Relaxed structures: Fm-3m Cu(111) on P63/mmc BN(0001)

7 cells of Cu(111) on 7 of BN(0001), with [1-32] along [5-4-10]; the film is strained by −0.9% and −0.9% in the plane and +0.5% along its normal. The learned potential PET-MAD placed the film on the substrate, for up to three pairs of terminations. DFT then relaxed up to 6 Å on each side of the interface, with the rest of the substrate held and the rest of the film rigid, and the same atoms of each slab alone.

The interface (B42Cu42N42), relaxed in r2SCAN+rVV10:
126
Lattice="-1.2511 6.5011 0 -5.0046 -4.3341 0 0 0 43.2" pbc="T T F"
B -4.988 -2.889 6.652
N -4.988 -1.444 6.652
N -2.486 -1.444 6.652
B -3.737 -0.722 6.652
B -1.234 -0.722 6.652
N -3.737 0.723 6.652
N -1.235 0.723 6.652
B -4.988 1.445 6.652
B -2.486 1.445 6.652
N -4.988 2.89 6.652
N -2.486 2.89 6.652
B -3.737 3.612 6.652
B -1.234 3.612 6.652
N -1.235 5.057 6.652
N -5.014 -2.898 9.975
B -5.014 -1.454 9.975
B -2.512 -1.454 9.975
N -3.763 -0.732 9.975
N -1.261 -0.731 9.975
B -3.763 0.713 9.975
B -1.261 0.713 9.975
N -5.014 1.436 9.975
N -2.512 1.436 9.975
B -5.014 2.88 9.975
B -2.512 2.88 9.975
N -3.763 3.603 9.975
N -1.261 3.603 9.975
B -1.261 5.047 9.975
B -5.005 -2.889 13.343
N -5.005 -1.445 13.343
N -2.502 -1.445 13.343
B -3.753 -0.722 13.343
B -1.251 -0.722 13.343
N -3.753 0.722 13.343
N -1.251 0.722 13.343
B -5.005 1.445 13.343
B -2.502 1.445 13.343
N -5.005 2.889 13.343
N -2.502 2.889 13.343
B -3.753 3.612 13.343
B -1.251 3.612 13.343
N -1.251 5.056 13.343
N -5.005 -2.889 16.579
B -5.005 -1.445 16.579
B -2.502 -1.445 16.579
N -3.753 -0.722 16.579
N -1.251 -0.722 16.579
B -3.753 0.722 16.579
B -1.251 0.722 16.579
N -5.005 1.445 16.579
N -2.502 1.445 16.579
B -5.005 2.889 16.579
B -2.502 2.889 16.579
N -3.753 3.612 16.579
N -1.251 3.612 16.579
B -1.251 5.056 16.579
B -4.998 -2.881 19.872
N -4.998 -1.437 19.871
N -2.496 -1.437 19.872
B -3.747 -0.715 19.872
B -1.245 -0.715 19.872
N -3.747 0.73 19.871
N -1.245 0.73 19.872
B -4.998 1.453 19.872
B -2.496 1.452 19.872
N -4.998 2.897 19.872
N -2.496 2.897 19.872
B -3.747 3.619 19.872
B -1.245 3.619 19.872
N -1.245 5.064 19.871
N -5.001 -2.875 23.135
B -5.002 -1.43 23.14
B -2.5 -1.43 23.146
N -3.751 -0.708 23.135
N -1.249 -0.707 23.135
B -3.751 0.737 23.14
B -1.248 0.737 23.142
N -5.001 1.459 23.134
N -2.499 1.46 23.135
B -5.002 2.904 23.145
B -2.499 2.904 23.145
N -3.75 3.627 23.147
N -1.248 3.627 23.134
B -1.248 5.071 23.139
Cu -4.783 -3.764 26.381
Cu -4.422 -1.288 26.382
Cu -2.098 -0.362 26.381
Cu -4.069 1.188 26.382
Cu -1.745 2.114 26.381
Cu -3.71 3.663 26.367
Cu -1.386 4.589 26.383
Cu -3.877 -2.633 28.422
Cu -3.521 -0.155 28.425
Cu -1.198 0.772 28.426
Cu -5.489 1.391 28.426
Cu -3.165 2.322 28.423
Cu -0.84 3.248 28.426
Cu -2.808 4.795 28.423
Cu -5.293 -2.421 30.48
Cu -2.97 -1.492 30.479
Cu -4.936 0.056 30.48
Cu -2.613 0.985 30.48
Cu -4.579 2.533 30.479
Cu -2.256 3.461 30.479
Cu -1.899 5.938 30.48
Cu -4.762 -3.746 32.547
Cu -4.405 -1.269 32.547
Cu -2.081 -0.341 32.547
Cu -4.048 1.207 32.547
Cu -1.724 2.136 32.547
Cu -3.69 3.684 32.547
Cu -1.366 4.613 32.547
Cu -3.864 -2.618 34.59
Cu -3.507 -0.141 34.59
Cu -1.183 0.788 34.59
Cu -5.473 1.407 34.59
Cu -3.149 2.336 34.59
Cu -0.826 3.264 34.59
Cu -2.792 4.812 34.59
Cu -5.294 -2.41 36.631
Cu -2.971 -1.482 36.631
Cu -0.647 -0.553 36.631
Cu -4.937 0.066 36.631
Cu -2.613 0.995 36.631
Cu -4.579 2.543 36.631
Cu -2.256 3.471 36.631

The strained slab of Fm-3m Cu(111) alone (Cu42), relaxed in r2SCAN+rVV10:
42
Lattice="-1.2511 6.5011 0 -5.0046 -4.3341 0 0 0 24" pbc="T T F"
Cu -4.78 -3.773 6.855
Cu -4.422 -1.296 6.855
Cu -2.099 -0.368 6.855
Cu -4.065 1.18 6.855
Cu -1.741 2.109 6.855
Cu -3.707 3.657 6.855
Cu -1.384 4.586 6.855
Cu -3.882 -2.639 8.903
Cu -3.525 -0.162 8.903
Cu -1.201 0.767 8.903
Cu -5.491 1.386 8.903
Cu -3.167 2.314 8.903
Cu -0.844 3.243 8.903
Cu -2.81 4.791 8.903
Cu -5.305 -2.43 10.958
Cu -2.981 -1.501 10.958
Cu -4.947 0.047 10.958
Cu -2.624 0.975 10.958
Cu -4.59 2.523 10.958
Cu -2.266 3.452 10.958
Cu -1.909 5.929 10.958
Cu -4.772 -3.762 13.02
Cu -4.415 -1.286 13.02
Cu -2.091 -0.357 13.02
Cu -4.058 1.191 13.02
Cu -1.734 2.12 13.02
Cu -3.7 3.668 13.02
Cu -1.376 4.596 13.02
Cu -3.874 -2.634 15.063
Cu -3.517 -0.157 15.063
Cu -1.193 0.772 15.063
Cu -5.483 1.391 15.063
Cu -3.159 2.319 15.063
Cu -0.836 3.248 15.063
Cu -2.802 4.796 15.063
Cu -5.304 -2.427 17.105
Cu -2.981 -1.498 17.105
Cu -0.657 -0.569 17.105
Cu -4.947 0.05 17.105
Cu -2.623 0.979 17.105
Cu -4.589 2.526 17.105
Cu -2.266 3.455 17.105
